Relaxed structures from a DFT study of an O vacancy near the interface of HfO2/SiO2 on Si(001)

They can include metastable forms and reference structures, such as a clean host or a free molecule. Learned potentials proposed many of the starting structures, and made any amorphous part.

A reaction's end (H5Hf33O129Si122, charge +1), relaxed in r2SCAN:
289
Lattice="10.8885 0 0 0 10.8885 0 1.0762 -0.3654 37.9438" pbc="T T T"
O 2.857 2.726 0.134
O 8.319 8.11 0.19
Si 9.464 9.264 0.248
Si 4.037 3.85 0.27
Si 1.592 1.73 0.398
Si 2.005 7.041 0.357
Si 4.104 9.383 0.399
Si 7.514 1.794 0.548
Si 7.202 6.966 0.478
Si 9.183 3.575 0.586
Si 0.243 8.14 1.527
Si 2.826 0.047 1.595
Si 5.677 2.774 1.637
Si 8.485 0.015 1.698
Si 3.031 5.458 1.704
Si 5.633 8.19 1.725
Si 0.101 2.76 1.836
Si 8.308 5.378 1.78
Si 4.271 1.371 2.958
Si 9.784 6.787 2.981
Si 1.531 9.525 2.982
Si 7.033 9.567 3.029
Si 6.928 4.097 3.144
Si 1.561 4.153 3.054
Si 4.344 6.8 3.113
Si 9.785 1.29 3.178
Si 5.627 0.019 4.368
Si 2.927 2.731 4.359
Si 8.35 2.7 4.426
Si 0.213 5.482 4.425
Si 2.912 8.183 4.371
Si 8.4 8.158 4.353
Si 5.647 5.462 4.52
Si 0.257 10.831 4.478
Si 1.605 1.366 5.777
Si 6.98 1.355 5.766
Si 4.25 4.075 5.783
Si 9.733 4.083 5.764
Si 1.566 6.839 5.767
Si 7.057 6.83 5.798
Si 4.283 9.536 5.752
Si 9.732 9.491 5.776
Si 8.359 -0.013 7.097
Si 0.212 2.72 7.124
Si 5.634 2.723 7.12
Si 2.907 5.463 7.118
Si 5.656 8.185 7.132
Si 11.089 8.154 7.146
Si 2.948 0.01 7.151
Si 8.394 5.439 7.156
Si 9.712 1.346 8.465
Si 4.314 1.376 8.511
Si 1.564 4.108 8.483
Si 6.995 4.069 8.487
Si 4.282 6.8 8.483
Si 9.748 6.802 8.529
Si 1.559 9.521 8.489
Si 7.026 9.543 8.497
Si 11.049 -0.032 9.828
Si 8.337 2.684 9.841
Si 2.955 2.775 9.831
Si 5.639 5.434 9.847
Si 2.93 8.167 9.85
Si 5.695 0.029 9.861
Si 11.11 5.443 9.88
Si 8.365 8.169 9.868
Si 1.56 1.371 11.068
Si 9.689 4.066 11.159
Si 1.58 6.817 11.248
Si 6.979 6.803 11.205
Si 4.332 9.54 11.165
Si 7.024 1.349 11.307
Si 4.317 4.096 11.271
Si 9.696 9.523 11.27
Si 2.962 0.075 12.399
Si 11.06 2.656 12.415
Si 8.346 5.438 12.533
Si 2.981 5.501 12.624
Si 5.663 8.196 12.589
Si 11.078 8.161 12.609
Si 8.317 -0.071 12.716
Si 5.67 2.731 12.677
Si 1.516 4.044 13.711
Si 1.664 9.596 13.749
Si 4.272 1.3 13.935
Si 9.79 1.315 13.9
Si 9.671 6.781 13.945
Si 7.058 4.112 14.036
Si 4.295 6.928 14.054
Si 6.958 9.43 14.166
Si 0.558 0.202 15.149
Si 2.618 2.516 15.053
Si 10.922 5.177 15.085
Si 8.762 2.933 15.201
Si 6.173 5.999 15.172
Si 3.253 8.78 15.255
Si 5.083 10.397 15.265
Si 8.025 7.645 15.435
O 1.565 1.402 15.63
O 9.865 4.052 15.707
H 0.824 5.829 16.155
O 3.081 3.353 16.381
O 8.217 2.13 16.522
O 11.141 10.269 16.534
H 5.381 -0.059 16.661
H 4.395 6.083 16.713
O 2.423 8.642 16.706
O 5.267 5.664 16.793
O 8.616 7.84 16.979
Si 1.188 9.37 17.526
O 6.553 3.648 17.704
Si 2.609 3.369 17.933
Si 7.885 2.716 17.994
O 10.021 5.867 17.996
O 1.101 3.983 18.077
O 11.057 8.262 18.12
Si 5.401 4.645 18.179
Si 9.663 7.436 18.181
O 9.253 3.433 18.508
O 3.877 4.256 18.539
O 2.719 1.9 18.565
Si 10.522 4.47 18.668
O 1.864 10.273 18.689
O 7.323 1.607 19
O 6.023 5.543 19.336
Si 2.057 0.772 19.528
O 8.938 7.702 19.629
O 0.583 1.353 19.901
O 6.665 10.111 19.986
O 10.749 4.733 20.228
O 9.123 0.357 20.348
Si 7.511 0.598 20.257
O 2.932 0.576 20.862
Si 6.425 5.192 20.884
Si 10.38 1.082 21.044
O 7.857 4.519 21.111
Si 9.195 8.002 21.214
Hf 6.008 8.843 21.341
O 5.291 4.163 21.445
O 6.41 6.684 21.523
O 10.39 8.959 21.504
O 3.27 5.769 21.65
O 7.092 1.228 21.67
O 4.155 8.241 21.816
O 10.035 2.451 21.91
Hf 9.748 4.492 21.861
O 9.329 6.604 22.082
O 1.561 7.709 22.123
O 7.879 8.606 22.062
O 2.867 3.15 22.16
Si 3.892 4.38 22.203
O 10.99 0.284 22.318
Si 3.029 7.206 22.348
O 5.372 10.315 22.585
Hf 3.164 1.043 22.788
Hf 0.689 9.239 23.091
O 11.316 4.845 23.152
O 2.577 9.965 23.27
Hf 7.603 6.683 23.362
Hf 6.585 0.87 23.562
O 4.91 1.982 23.594
O 1.59 1.815 23.709
O 6.484 5.044 23.801
O 3.839 4.624 23.851
Hf 10.436 1.542 23.964
O 8.413 2.003 24.012
O 8.876 4.892 23.958
O 3.364 7.239 24.021
O 5.887 7.658 24.027
Hf 4.431 9.226 24.145
Hf 1.851 3.831 24.182
O 11.481 7.839 24.636
O 10.642 10.602 24.724
Hf 10.444 6.051 24.753
O 8.756 7.486 24.803
O 6.224 10.166 24.897
O 3.718 0.344 25.043
Hf 7.508 3.632 25.01
Hf 5.05 5.949 24.976
O 11.009 3.083 25.251
O 1.393 5.491 25.475
O 6.588 1.69 25.556
Hf 4.551 2.215 25.733
O 2.722 3.016 25.895
O 5.591 4.032 25.905
Hf 2.164 7.331 26.007
O 3.722 8.787 26.034
O 6.714 6.283 26.305
O 3.771 6.044 26.496
O 8.603 9.787 26.529
O 9.803 6.009 26.62
Hf 6.815 -0.237 26.773
O 1.456 0.787 26.837
Hf 8.304 7.606 26.801
Hf 10.524 10.433 26.786
O 8 3.772 26.899
O 1.28 9.127 26.861
Hf 3.016 10.486 26.91
O 9.925 1.467 27.023
Hf 0.938 2.725 27.164
O 4.695 0.888 27.345
O 6.502 8.816 27.556
Hf 6.514 4.928 27.885
O 9.97 7.958 28.03
O 1.954 6.918 28.063
O 7.27 1.142 28.194
O 10.391 3.923 28.201
O 2.247 3.798 28.312
Hf 8.878 2.504 28.376
O 4.913 3.664 28.421
Hf 3.379 5.481 28.486
O 8.021 6.186 28.544
Hf 9.954 5.861 28.762
O 5.227 6.39 28.838
O 2.768 9.736 28.863
O 10.625 10.346 28.865
Hf 0.836 8.522 28.976
Hf 5.601 1.891 29.204
O 0.926 1.877 29.334
O 7.301 3.484 29.397
Hf 5.765 8.331 29.39
O 5.412 10.489 29.649
O 3.731 1.517 29.888
O 11.079 6.941 30.109
Hf 2.356 2.978 30.198
O 9.281 1.893 30.267
O 2.914 5.117 30.371
O 7.379 8.205 30.367
Hf 3.611 10.373 30.517
Hf 10.9 0.499 30.581
O 9.537 4.68 30.734
O 4.401 8.478 30.883
O 0.916 9.371 30.88
O 5.85 2.514 31.23
Hf 7.928 3.256 31.393
O 1.943 0.87 31.594
O 1.053 3.701 31.643
Si 7.709 8.409 31.936
Si 10.576 4.516 31.954
O 3.5 3.387 32.065
O 7.069 4.936 32.069
Hf 11.163 7.877 32.138
O 9.171 7.848 32.196
O 9.879 0.1 32.267
O 2.394 7.221 32.252
O 7.46 9.958 32.302
Si 4.829 2.605 32.506
Hf 2.515 5.194 32.454
O 7.805 1.714 32.619
O 11.234 5.824 32.62
O 3.203 9.845 32.688
O 6.498 7.597 32.754
Si 8.405 0.253 32.912
O 4.257 1.12 32.87
O 4.719 5.951 32.937
Si 2.741 0.483 32.984
Hf 4.052 7.961 32.957
O 9.755 3.6 33.054
Si 6.369 5.944 33.087
O 5.438 3.318 33.841
O 11.192 8.725 33.928
O 1.918 0.784 34.304
O 2.432 5.202 34.414
O 8.259 0.07 34.535
O 7.178 5.838 34.501
Si 9.975 3.443 34.716
O 3.408 7.62 34.812
O 11.501 2.888 35.059
O 8.78 2.515 35.247
O 9.25 7.469 35.237
O 3.481 2.54 35.322
O 9.632 4.917 35.272
Si 1.948 1.961 35.43
Si 5.108 2.797 35.367
Si 2.434 6.455 35.434
Si 10.747 8.139 35.356
Si 7.806 1.244 35.547
O 6.192 1.57 35.514
Si 8.478 6.061 35.463
O 11.816 6.983 35.727
O 5.434 3.803 36.612
O 10.799 9.223 36.599
O 1.854 1.271 36.896
O 2.862 5.883 36.898
O 8.152 0.781 37.048
O 7.858 5.991 36.965
H 5.831 9.59 37.134
H 10.749 3.636 37.203
O 4.097 7.882 37.872

A reaction's end (H5Hf33O129Si122, charge +1), relaxed in r2SCAN:
289
Lattice="10.8885 0 0 0 10.8885 0 1.0762 -0.3654 37.9438" pbc="T T T"
O 2.855 2.732 0.142
O 8.315 8.117 0.195
Si 9.463 9.269 0.244
Si 4.036 3.855 0.268
Si 1.591 1.735 0.399
Si 2.004 7.046 0.355
Si 4.103 9.389 0.398
Si 7.514 1.799 0.546
Si 7.2 6.971 0.476
Si 9.184 3.581 0.585
Si 0.243 8.146 1.523
Si 2.825 0.053 1.595
Si 5.677 2.78 1.635
Si 8.486 0.022 1.696
Si 3.031 5.464 1.703
Si 5.632 8.196 1.724
Si 0.1 2.766 1.837
Si 8.307 5.385 1.78
Si 4.271 1.378 2.956
Si 9.784 6.795 2.979
Si 1.529 9.531 2.979
Si 7.033 9.575 3.027
Si 6.926 4.104 3.142
Si 1.561 4.16 3.052
Si 4.341 6.806 3.111
Si 9.782 1.297 3.177
Si 5.627 0.027 4.365
Si 2.927 2.739 4.357
Si 8.347 2.707 4.425
Si 0.212 5.49 4.423
Si 2.91 8.191 4.369
Si 8.402 8.167 4.351
Si 5.644 5.468 4.518
Si 0.256 10.838 4.475
Si 4.282 9.544 5.747
Si 1.604 1.373 5.772
Si 6.978 1.363 5.765
Si 4.247 4.082 5.784
Si 9.732 4.092 5.759
Si 1.565 6.847 5.766
Si 7.055 6.838 5.79
Si 9.732 9.5 5.777
Si 2.947 0.018 7.145
Si 8.358 -0.003 7.098
Si 0.21 2.729 7.118
Si 5.632 2.729 7.121
Si 8.39 5.448 7.149
Si 2.905 5.471 7.118
Si 5.656 8.192 7.124
Si 11.089 8.161 7.147
Si 4.31 1.381 8.51
Si 9.712 1.361 8.463
Si 1.558 4.116 8.479
Si 6.994 4.08 8.483
Si 4.287 6.808 8.477
Si 9.74 6.81 8.522
Si 1.563 9.53 8.486
Si 7.023 9.549 8.491
Si 11.051 -0.019 9.821
Si 8.339 2.703 9.841
Si 2.949 2.783 9.825
Si 5.639 5.442 9.846
Si 2.942 8.178 9.844
Si 5.689 0.027 9.857
Si 11.092 5.446 9.871
Si 8.362 8.178 9.864
Si 1.557 1.382 11.067
Si 9.68 4.082 11.179
Si 1.576 6.822 11.213
Si 6.979 6.813 11.206
Si 4.34 9.541 11.182
Si 7.019 1.357 11.286
Si 4.312 4.104 11.264
Si 9.695 9.536 11.258
Si 2.962 0.086 12.398
Si 11.055 2.661 12.422
Si 2.949 5.503 12.597
Si 8.327 5.459 12.557
Si 5.664 8.175 12.612
Si 11.106 8.187 12.574
Si 8.325 -0.042 12.697
Si 5.661 2.724 12.659
Si 1.518 4.036 13.717
Si 1.662 9.618 13.75
Si 4.268 1.306 13.938
Si 9.783 1.33 13.915
Si 9.743 6.786 13.915
Si 7.043 4.093 14.027
Si 4.212 6.948 14.037
Si 6.95 9.489 14.147
Si 2.617 2.515 15.072
Si 10.941 5.174 15.098
Si 0.545 0.202 15.159
Si 8.746 2.943 15.219
Si 5.778 5.704 15.23
Si 3.243 8.788 15.257
Si 5.07 10.406 15.276
H 7.054 6.783 15.42
Si 8.285 7.898 15.4
O 1.56 1.395 15.632
O 9.842 4.081 15.695
H 0.833 5.828 16.169
O 3.078 3.351 16.388
O 8.206 2.149 16.536
O 11.133 10.254 16.538
H 5.378 -0.049 16.668
O 2.428 8.664 16.702
O 5.289 5.587 16.766
O 8.742 7.953 16.969
Si 1.213 9.388 17.54
O 6.523 3.595 17.81
Si 2.623 3.407 17.95
Si 7.875 2.716 18.025
O 10.025 5.889 17.995
O 1.098 4.002 18.072
Si 5.386 4.696 18.13
Si 9.723 7.462 18.217
O 11.12 8.271 18.175
O 9.254 3.449 18.505
O 2.712 1.928 18.572
O 3.879 4.264 18.565
Si 10.523 4.482 18.671
O 1.893 10.306 18.677
O 7.389 1.547 18.997
O 6.011 5.58 19.316
Si 2.067 0.798 19.531
O 8.958 7.72 19.637
O 0.582 1.353 19.902
O 6.68 10.079 19.986
O 10.745 4.748 20.23
Si 7.536 0.559 20.265
O 9.145 0.306 20.381
Si 6.415 5.198 20.846
O 2.938 0.585 20.863
Si 10.392 1.068 21.053
O 7.852 4.526 21.091
Si 9.195 8.002 21.233
Hf 6.006 8.822 21.34
O 5.293 4.168 21.436
O 6.409 6.677 21.525
O 10.386 8.958 21.534
O 7.107 1.202 21.67
O 3.261 5.763 21.657
O 4.152 8.234 21.843
O 10.03 2.439 21.908
Hf 9.735 4.482 21.856
O 9.326 6.596 22.084
O 1.557 7.704 22.134
O 7.874 8.599 22.072
O 2.868 3.145 22.16
Si 3.897 4.374 22.197
O 11.022 0.286 22.325
Si 3.023 7.195 22.359
O 5.379 10.3 22.585
Hf 3.164 1.04 22.79
Hf 0.695 9.238 23.107
O 11.31 4.833 23.15
O 2.582 9.962 23.276
Hf 7.595 6.663 23.359
Hf 6.587 0.857 23.559
O 4.913 1.971 23.59
O 1.595 1.816 23.72
O 6.481 5.028 23.813
O 3.845 4.613 23.85
Hf 10.439 1.542 23.966
O 8.415 1.993 24.015
O 8.873 4.88 23.954
O 3.357 7.226 24.033
O 5.884 7.641 24.034
Hf 4.434 9.213 24.141
Hf 1.853 3.832 24.179
O 11.475 7.834 24.646
Hf 10.441 6.043 24.748
O 10.642 10.601 24.727
O 8.749 7.472 24.8
O 6.223 10.156 24.899
O 3.718 0.341 25.048
Hf 7.508 3.619 25.015
Hf 5.046 5.937 24.982
O 11.008 3.08 25.254
O 1.39 5.486 25.473
O 6.587 1.681 25.555
Hf 4.548 2.208 25.729
O 2.722 3.014 25.897
O 5.591 4.022 25.919
Hf 2.162 7.325 26.01
O 3.72 8.781 26.034
O 6.709 6.278 26.313
O 3.767 6.035 26.503
O 8.604 9.779 26.527
O 9.799 6.001 26.617
Hf 6.818 -0.242 26.77
O 1.456 0.783 26.842
Hf 8.302 7.597 26.797
Hf 10.523 10.428 26.788
O 8 3.765 26.904
O 1.281 9.124 26.864
Hf 3.018 10.482 26.908
O 9.925 1.462 27.026
Hf 0.939 2.721 27.162
O 4.693 0.889 27.349
O 6.501 8.814 27.559
Hf 6.512 4.922 27.89
O 9.972 7.951 28.027
O 1.95 6.911 28.067
O 7.268 1.137 28.196
O 10.391 3.918 28.204
O 2.245 3.794 28.316
Hf 8.878 2.499 28.378
O 4.909 3.666 28.438
Hf 3.38 5.476 28.49
O 8.023 6.18 28.547
Hf 9.955 5.857 28.758
O 5.226 6.389 28.843
O 2.769 9.729 28.864
O 10.623 10.341 28.868
Hf 0.835 8.517 28.976
Hf 5.599 1.885 29.204
O 0.925 1.872 29.341
O 7.3 3.477 29.4
Hf 5.765 8.329 29.39
O 5.409 10.485 29.653
O 3.729 1.512 29.894
O 11.075 6.94 30.113
Hf 2.355 2.973 30.199
O 9.279 1.887 30.271
O 2.908 5.116 30.376
O 7.38 8.204 30.369
Hf 3.606 10.367 30.518
Hf 10.899 0.495 30.582
O 9.536 4.673 30.738
O 4.401 8.474 30.887
O 0.919 9.367 30.882
O 5.85 2.507 31.235
Hf 7.927 3.25 31.393
O 1.942 0.865 31.6
O 1.053 3.695 31.649
Si 7.709 8.407 31.938
Si 10.576 4.511 31.956
O 3.5 3.385 32.068
O 7.069 4.932 32.072
Hf 11.162 7.872 32.135
O 9.17 7.846 32.201
O 9.879 0.095 32.272
O 2.393 7.217 32.255
O 7.459 9.956 32.307
Si 4.829 2.601 32.508
Hf 2.514 5.19 32.455
O 7.807 1.712 32.626
O 11.234 5.82 32.622
O 3.205 9.842 32.694
O 6.498 7.594 32.756
Si 8.406 0.25 32.915
O 4.256 1.119 32.881
O 4.719 5.947 32.94
Si 2.741 0.479 32.988
Hf 4.053 7.958 32.955
O 9.756 3.598 33.06
Si 6.369 5.941 33.088
O 5.437 3.317 33.843
O 11.194 8.722 33.928
O 1.919 0.781 34.309
O 2.43 5.2 34.418
O 8.259 0.067 34.54
O 7.178 5.836 34.503
Si 9.975 3.442 34.719
O 3.409 7.62 34.815
O 11.5 2.887 35.066
O 9.251 7.468 35.241
O 3.481 2.54 35.329
O 8.782 2.514 35.254
O 9.632 4.915 35.278
Si 1.948 1.96 35.432
Si 5.107 2.797 35.367
Si 2.434 6.455 35.433
Si 10.749 8.138 35.354
Si 7.806 1.244 35.547
O 6.192 1.57 35.52
Si 8.478 6.061 35.462
O 11.817 6.984 35.734
O 5.434 3.805 36.613
O 10.798 9.225 36.597
O 1.853 1.272 36.901
O 2.864 5.884 36.899
O 7.857 5.994 36.966
O 8.151 0.781 37.051
H 5.83 9.597 37.135
H 10.754 3.645 37.206
O 4.095 7.888 37.874

A reaction's end (H5Hf33O129Si122, charge +1), relaxed in r2SCAN:
289
Lattice="10.8885 0 0 0 10.8885 0 1.0762 -0.3654 37.9438" pbc="T T T"
O 2.849 2.732 0.133
O 8.31 8.115 0.186
Si 9.457 9.267 0.245
Si 4.031 3.854 0.269
Si 1.586 1.734 0.398
Si 1.998 7.044 0.358
Si 4.095 9.387 0.395
Si 7.508 1.797 0.548
Si 7.195 6.969 0.475
Si 9.177 3.579 0.583
Si 0.235 8.144 1.525
Si 2.819 0.051 1.592
Si 5.67 2.778 1.635
Si 8.479 0.019 1.696
Si 3.025 5.462 1.704
Si 5.624 8.194 1.719
Si 0.094 2.765 1.834
Si 8.301 5.383 1.777
Si 4.263 1.376 2.955
Si 9.775 6.793 2.979
Si 1.522 9.531 2.978
Si 7.024 9.572 3.024
Si 6.92 4.103 3.14
Si 1.553 4.158 3.05
Si 4.336 6.806 3.11
Si 9.776 1.296 3.175
Si 8.39 8.164 4.349
Si 5.618 0.024 4.363
Si 2.917 2.736 4.355
Si 8.34 2.705 4.423
Si 0.204 5.488 4.421
Si 2.902 8.189 4.367
Si 5.637 5.468 4.516
Si 0.248 10.837 4.474
Si 4.272 9.542 5.746
Si 1.595 1.372 5.772
Si 6.968 1.361 5.761
Si 4.239 4.081 5.778
Si 9.723 4.09 5.759
Si 1.555 6.845 5.762
Si 7.046 6.837 5.793
Si 9.72 9.498 5.771
Si 2.938 0.016 7.145
Si 8.348 -0.006 7.092
Si 0.201 2.728 7.119
Si 5.621 2.728 7.114
Si 8.382 5.446 7.15
Si 2.896 5.469 7.112
Si 5.644 8.191 7.127
Si 11.076 8.159 7.139
Si 4.3 1.384 8.506
Si 9.7 1.356 8.458
Si 1.553 4.116 8.478
Si 6.981 4.076 8.478
Si 4.27 6.805 8.478
Si 9.734 6.808 8.522
Si 1.547 9.527 8.479
Si 7.012 9.552 8.489
Si 11.039 -0.022 9.817
Si 8.324 2.696 9.833
Si 2.942 2.784 9.828
Si 5.625 5.436 9.84
Si 2.914 8.172 9.841
Si 5.68 0.037 9.855
Si 11.096 5.45 9.872
Si 8.35 8.175 9.858
Si 1.546 1.38 11.062
Si 9.678 4.075 11.154
Si 1.566 6.819 11.241
Si 6.966 6.808 11.193
Si 4.314 9.547 11.154
Si 7.004 1.366 11.295
Si 4.303 4.104 11.271
Si 9.683 9.533 11.252
Si 2.947 0.084 12.392
Si 11.042 2.66 12.412
Si 8.321 5.438 12.527
Si 2.963 5.51 12.624
Si 5.616 8.167 12.569
Si 11.073 8.183 12.592
Si 8.313 -0.049 12.689
Si 5.663 2.747 12.679
Si 1.506 4.039 13.705
Si 1.647 9.613 13.747
Si 4.258 1.311 13.927
Si 9.764 1.333 13.906
Si 9.685 6.781 13.921
Si 7.029 4.149 14.043
Si 4.268 6.921 14.068
Si 6.92 9.459 14.095
Si 0.531 0.208 15.146
Si 2.602 2.514 15.062
Si 10.916 5.171 15.08
Si 8.725 2.958 15.198
Si 7.896 7.582 15.232
Si 3.236 8.765 15.234
Si 5.055 10.391 15.242
Si 6.039 5.938 15.285
O 1.548 1.396 15.636
O 9.844 4.067 15.706
H 0.809 5.837 16.146
O 3.075 3.351 16.373
O 8.187 2.159 16.52
O 11.11 10.263 16.534
H 5.391 -0.082 16.635
O 2.414 8.666 16.691
O 5.435 5.687 16.79
O 8.576 7.939 17.084
H 8.049 8.665 17.456
Si 1.21 9.408 17.514
Si 2.652 3.433 17.934
O 6.531 3.601 17.856
Si 7.876 2.709 18.015
O 10.009 5.877 17.977
O 1.115 4.016 18.076
Si 5.426 4.752 18.111
O 11.092 8.286 18.151
Si 9.755 7.421 18.292
O 9.266 3.428 18.503
O 3.903 4.321 18.513
O 2.741 1.962 18.586
Si 10.531 4.459 18.661
O 1.882 10.327 18.659
O 7.414 1.51 18.972
O 6.029 5.606 19.337
Si 2.08 0.817 19.517
O 8.97 7.713 19.679
O 0.598 1.374 19.898
O 6.731 10.037 19.967
O 10.731 4.771 20.216
Si 7.56 0.54 20.253
O 9.172 0.3 20.376
O 2.947 0.581 20.851
Si 6.427 5.201 20.857
Si 10.412 1.073 21.049
O 7.864 4.529 21.106
Si 9.205 8.009 21.285
O 5.303 4.172 21.443
Hf 6.017 8.813 21.351
O 6.434 6.68 21.545
O 10.4 8.965 21.544
O 7.115 1.176 21.654
O 3.26 5.758 21.659
O 4.164 8.221 21.818
O 10.042 2.442 21.904
Hf 9.746 4.481 21.859
O 9.344 6.599 22.116
O 1.567 7.708 22.134
O 7.885 8.607 22.104
O 2.879 3.14 22.154
Si 3.903 4.372 22.196
O 11.045 0.291 22.32
Si 3.032 7.195 22.355
O 5.386 10.292 22.582
Hf 3.174 1.04 22.776
Hf 0.715 9.243 23.115
O 11.319 4.829 23.15
O 2.602 9.96 23.271
Hf 7.6 6.656 23.382
Hf 6.6 0.851 23.553
O 4.923 1.961 23.583
O 1.61 1.813 23.72
O 3.851 4.608 23.85
O 6.487 5.019 23.818
Hf 10.452 1.54 23.966
O 8.425 1.986 24.007
O 8.882 4.874 23.963
O 3.368 7.229 24.029
O 5.89 7.638 24.042
Hf 1.863 3.828 24.183
Hf 4.443 9.216 24.154
O 11.488 7.835 24.647
O 10.655 10.6 24.725
Hf 10.45 6.043 24.751
O 8.762 7.473 24.81
O 6.237 10.155 24.895
Hf 7.515 3.611 25.018
Hf 5.05 5.931 24.985
O 3.731 0.331 25.053
O 11.019 3.075 25.254
O 6.597 1.677 25.55
O 1.4 5.484 25.472
Hf 4.556 2.201 25.725
O 2.732 3.011 25.898
O 5.597 4.015 25.921
Hf 2.171 7.322 26.016
O 3.729 8.777 26.042
O 6.72 6.273 26.309
O 3.774 6.032 26.504
O 8.614 9.779 26.528
O 9.814 6 26.62
Hf 6.83 -0.243 26.771
O 1.466 0.78 26.841
Hf 8.312 7.596 26.805
Hf 10.533 10.427 26.792
O 8.008 3.762 26.905
O 1.29 9.122 26.867
Hf 3.026 10.479 26.917
O 9.933 1.459 27.025
Hf 0.948 2.718 27.167
O 4.702 0.891 27.349
O 6.51 8.813 27.558
Hf 6.522 4.92 27.892
O 9.979 7.95 28.032
O 1.961 6.91 28.07
O 7.276 1.136 28.194
O 10.399 3.915 28.203
O 2.253 3.792 28.316
Hf 8.887 2.496 28.381
O 4.917 3.67 28.443
Hf 3.39 5.472 28.496
O 8.032 6.178 28.546
Hf 9.964 5.853 28.763
O 5.236 6.389 28.841
O 2.775 9.73 28.87
O 10.631 10.34 28.867
Hf 0.842 8.514 28.981
Hf 5.606 1.887 29.206
O 0.931 1.869 29.337
O 7.309 3.475 29.399
Hf 5.771 8.329 29.392
O 5.418 10.486 29.652
O 3.736 1.512 29.891
O 11.085 6.934 30.113
Hf 2.36 2.971 30.201
O 9.287 1.886 30.272
O 2.914 5.113 30.377
O 7.386 8.201 30.367
Hf 3.619 10.369 30.523
Hf 10.905 0.492 30.585
O 9.542 4.673 30.734
O 4.408 8.475 30.886
O 0.917 9.364 30.884
O 5.854 2.508 31.233
Hf 7.933 3.249 31.396
O 1.947 0.863 31.596
O 1.056 3.692 31.648
Si 7.713 8.402 31.938
Si 10.579 4.509 31.955
O 3.503 3.381 32.067
O 7.07 4.93 32.068
Hf 11.166 7.87 32.141
O 9.174 7.838 32.198
O 9.883 0.094 32.271
O 2.397 7.215 32.254
O 7.464 9.951 32.305
Si 4.832 2.599 32.507
Hf 2.518 5.187 32.459
O 7.808 1.706 32.621
O 11.238 5.817 32.622
O 3.206 9.838 32.692
O 6.5 7.59 32.753
Si 8.408 0.246 32.915
O 4.261 1.113 32.871
O 4.72 5.944 32.938
Si 2.744 0.477 32.987
Hf 4.055 7.955 32.959
O 9.753 3.596 33.053
Si 6.371 5.937 33.086
O 5.439 3.314 33.841
O 11.193 8.723 33.928
O 1.919 0.779 34.305
O 2.432 5.198 34.419
O 8.259 0.065 34.538
O 7.179 5.832 34.5
Si 9.974 3.439 34.717
O 3.41 7.616 34.814
O 11.499 2.884 35.057
O 8.778 2.512 35.246
O 9.25 7.466 35.235
O 3.48 2.537 35.32
O 9.632 4.914 35.271
Si 1.947 1.958 35.43
Si 5.107 2.795 35.367
Si 2.433 6.453 35.436
Si 10.746 8.138 35.356
Si 7.804 1.241 35.548
O 6.19 1.566 35.515
Si 8.478 6.058 35.462
O 11.815 6.982 35.727
O 5.431 3.803 36.611
O 10.796 9.224 36.596
O 1.85 1.27 36.896
O 2.858 5.881 36.901
O 8.149 0.78 37.049
O 7.856 5.99 36.962
H 5.82 9.594 37.129
H 10.742 3.638 37.2
O 4.086 7.887 37.87
